Relaxed surfaces of IrFe2Au5Ag4 (P4/mmm)

Miller indices refer to the conventional cell with roughly a = 2.9 Å, c = 23.6 Å. A slab's termination, or an adsorbate's site, needn't be the most stable one. Unless it was free, the lattice is the bulk crystal's, which may come from another functional.

A (001) slab (8 Ag, 10 Au, 4 Fe and 2 Ir atoms), relaxed in r2SCAN with the first 16 atoms held:
24
Lattice="4.0526 0 0 0 4.0526 0 0 0 36.1329" pbc="T T F"
Au 0 0 11.413
Au 2.026 2.026 11.413
Ag 2.026 0 13.522
Ag 0 2.026 13.522
Au 0 0 15.654
Au 2.026 2.026 15.654
Fe 2.026 0 17.499
Fe 0 2.026 17.499
Ir 0 0 19.119
Ir 2.026 2.026 19.119
Fe 2.026 0 20.74
Fe 0 2.026 20.74
Au 0 0 22.584
Au 2.026 2.026 22.584
Ag 2.026 0 24.717
Ag 0 2.026 24.717
Au 0 0 7.238
Au 2.026 2.026 7.238
Ag 2.026 0 9.302
Ag 0 2.026 9.302
Au 0 0 26.827
Au 2.026 2.026 26.827
Ag 2.026 0 28.898
Ag 0 2.026 28.898

A (001) slab (8 Ag, 10 Au, 4 Fe and 2 Ir atoms), relaxed in r2SCAN with the first 16 atoms held:
24
Lattice="4.0526 0 0 0 4.0526 0 0 0 36.1314" pbc="T T F"
Ag 2.026 0 11.412
Ag 0 2.026 11.412
Au 0 0 13.519
Au 2.026 2.026 13.519
Ag 2.026 0 15.628
Ag 0 2.026 15.628
Au 0 0 17.76
Au 2.026 2.026 17.76
Fe 2.026 0 19.605
Fe 0 2.026 19.605
Ir 0 0 21.225
Ir 2.026 2.026 21.225
Fe 2.026 0 22.846
Fe 0 2.026 22.846
Au 0 0 24.69
Au 2.026 2.026 24.69
Ag 2.026 0 7.235
Ag 0 2.026 7.235
Au 0 0 9.304
Au 2.026 2.026 9.304
Ag 2.026 0 26.828
Ag 0 2.026 26.828
Au 0 0 28.895
Au 2.026 2.026 28.895

A (103) slab (32 Ag, 40 Au, 16 Fe and 8 Ir atoms), relaxed in r2SCAN with the first 36 atoms held:
96
Lattice="5.7312 0 0 0 25.3416 0 0 0 25.0103" pbc="T T F"
Ag 1.433 7.773 10.529
Ag 4.298 7.773 10.529
Ag 1.433 16.673 10.692
Ag 4.298 16.673 10.692
Au 0 5.305 11.162
Au 2.866 5.305 11.162
Ir 0 22.425 11.244
Ir 2.866 22.425 11.244
Au 0 14.204 11.325
Au 2.866 14.204 11.325
Ag 1.433 2.836 11.795
Ag 4.298 2.836 11.795
Ag 1.433 11.736 11.958
Ag 4.298 11.736 11.958
Fe 1.433 20.415 12.042
Fe 4.298 20.415 12.042
Au 0 0.343 12.419
Au 2.866 0.343 12.419
Au 0 9.268 12.591
Au 2.866 9.268 12.591
Au 0 18.194 12.764
Au 2.866 18.194 12.764
Fe 1.433 23.464 13.141
Fe 4.298 23.464 13.141
Ag 1.433 6.801 13.225
Ag 4.298 6.801 13.225
Ag 1.433 15.701 13.388
Ag 4.298 15.701 13.388
Au 0 4.333 13.858
Au 2.866 4.333 13.858
Ir 0 21.453 13.939
Ir 2.866 21.453 13.939
Au 0 13.232 14.021
Au 2.866 13.232 14.021
Ag 1.433 1.863 14.49
Ag 4.298 1.863 14.49
Au 0 11.161 7.345
Au 2.866 11.161 7.345
Au 0 20.344 7.381
Au 2.866 20.344 7.381
Ag 1.433 8.726 7.804
Ag 4.298 8.726 7.804
Ag 1.433 17.815 7.925
Ag 4.298 17.815 7.925
Fe 1.433 25.264 7.896
Fe 4.298 25.264 7.896
Au 0 6.338 8.444
Au 2.866 6.338 8.444
Au 0 15.393 8.562
Au 2.866 15.393 8.562
Ir 0 23.418 8.667
Ir 2.866 23.418 8.667
Ag 1.433 3.893 9.036
Ag 4.298 3.893 9.036
Ag 1.433 12.921 9.109
Ag 4.298 12.921 9.109
Fe 1.433 21.393 9.343
Fe 4.298 21.393 9.343
Au 0 1.443 9.552
Au 2.866 1.443 9.552
Au 0 10.281 9.952
Au 2.866 10.281 9.952
Au 0 19.168 10.082
Au 2.866 19.168 10.082
Fe 1.433 24.49 10.477
Fe 4.298 24.49 10.477
Ag 1.433 10.695 14.616
Ag 4.298 10.695 14.616
Fe 1.433 19.388 14.704
Fe 4.298 19.388 14.704
Au 0 24.715 15.099
Au 2.866 24.715 15.099
Au 0 8.109 15.421
Au 2.866 8.109 15.421
Au 0 17.096 15.632
Au 2.866 17.096 15.632
Fe 1.433 22.486 15.846
Fe 4.298 22.486 15.846
Ag 1.433 5.671 16.003
Ag 4.298 5.671 16.003
Ag 1.433 14.65 16.145
Ag 4.298 14.65 16.145
Ir 0 20.46 16.511
Ir 2.866 20.46 16.511
Au 0 3.214 16.602
Au 2.866 3.214 16.602
Au 0 12.203 16.698
Au 2.866 12.203 16.698
Ag 1.433 0.775 17.237
Ag 4.298 0.775 17.237
Ag 1.433 9.797 17.229
Ag 4.298 9.797 17.229
Fe 1.433 18.615 17.288
Fe 4.298 18.615 17.288
Au 0 23.581 17.791
Au 2.866 23.581 17.791

A (102) slab (32 Ag, 40 Au, 16 Fe and 8 Ir atoms), relaxed in r2SCAN:
96
Lattice="5.7312 0 0 2.8656 24.5181 0 0 0 24.7872" pbc="T T F"
Fe 1.437 0.289 7.317
Fe 4.303 0.289 7.317
Au 2.881 6.785 7.323
Au 5.747 6.785 7.323
Au 2.869 20.105 7.385
Au 5.734 20.105 7.385
Ag 4.303 13.405 7.457
Ag 7.169 13.405 7.457
Ag 1.452 4.42 8.012
Ag 4.318 4.42 8.012
Ag 4.3 17.66 8.181
Ag 7.166 17.66 8.181
Au 2.871 11.089 8.252
Au 5.737 11.089 8.252
Ir 2.859 23.077 8.319
Ir 5.724 23.077 8.319
Au 2.887 2.038 8.741
Au 5.753 2.038 8.741
Ag 1.442 8.675 8.948
Ag 4.307 8.675 8.948
Au 2.869 15.291 9.014
Au 5.734 15.291 9.014
Fe 4.297 21.185 9.307
Fe 7.163 21.185 9.307
Au 2.871 6.201 10.032
Au 5.736 6.201 10.032
Fe 4.297 24.386 9.968
Fe 7.162 24.386 9.968
Ag 4.301 12.788 10.175
Ag 7.167 12.788 10.175
Au 2.866 19.08 10.28
Au 5.732 19.08 10.28
Ag 1.438 3.754 10.787
Ag 4.303 3.754 10.787
Au 2.868 10.267 10.992
Au 5.734 10.267 10.992
Ir 2.863 22.455 11.038
Ir 5.728 22.455 11.038
Ag 4.3 16.713 11.102
Ag 7.166 16.713 11.102
Au 2.864 1.412 11.688
Au 5.73 1.412 11.688
Ag 1.434 7.893 11.868
Ag 4.3 7.893 11.868
Au 2.866 14.4 12.039
Au 5.731 14.4 12.039
Fe 4.3 20.547 12.062
Fe 7.166 20.547 12.062
Au 2.865 5.429 12.748
Au 5.731 5.429 12.748
Fe 4.297 23.801 12.725
Fe 7.162 23.801 12.725
Ag 1.431 11.937 12.92
Ag 4.297 11.937 12.92
Au 2.867 18.418 13.1
Au 5.733 18.418 13.1
Ag 1.431 3.116 13.685
Ag 4.297 3.116 13.685
Ir 2.869 21.892 13.749
Ir 5.734 21.892 13.749
Au 2.863 9.562 13.795
Au 5.729 9.562 13.795
Ag 4.294 16.075 14
Ag 7.159 16.075 14
Au 2.865 0.749 14.508
Au 5.731 0.749 14.508
Ag 1.43 7.041 14.613
Ag 4.296 7.041 14.613
Au 2.861 13.628 14.756
Au 5.726 13.628 14.756
Fe 4.3 19.961 14.819
Fe 7.166 19.961 14.819
Fe 4.299 23.163 15.48
Fe 7.165 23.163 15.48
Au 2.862 4.539 15.773
Au 5.728 4.539 15.773
Ag 1.424 11.154 15.839
Ag 4.29 11.154 15.839
Au 2.844 17.792 16.046
Au 5.71 17.792 16.046
Au 2.86 8.74 16.535
Au 5.725 8.74 16.535
Ir 2.873 21.27 16.468
Ir 5.738 21.27 16.468
Ag 1.431 2.169 16.606
Ag 4.297 2.169 16.606
Ag 4.279 15.409 16.775
Ag 7.145 15.409 16.775
Ag 1.428 6.424 17.33
Ag 4.294 6.424 17.33
Au 2.862 24.243 17.402
Au 5.728 24.243 17.402
Au 2.85 13.044 17.465
Au 5.715 13.044 17.465
Fe 4.294 19.54 17.47
Fe 7.16 19.54 17.47
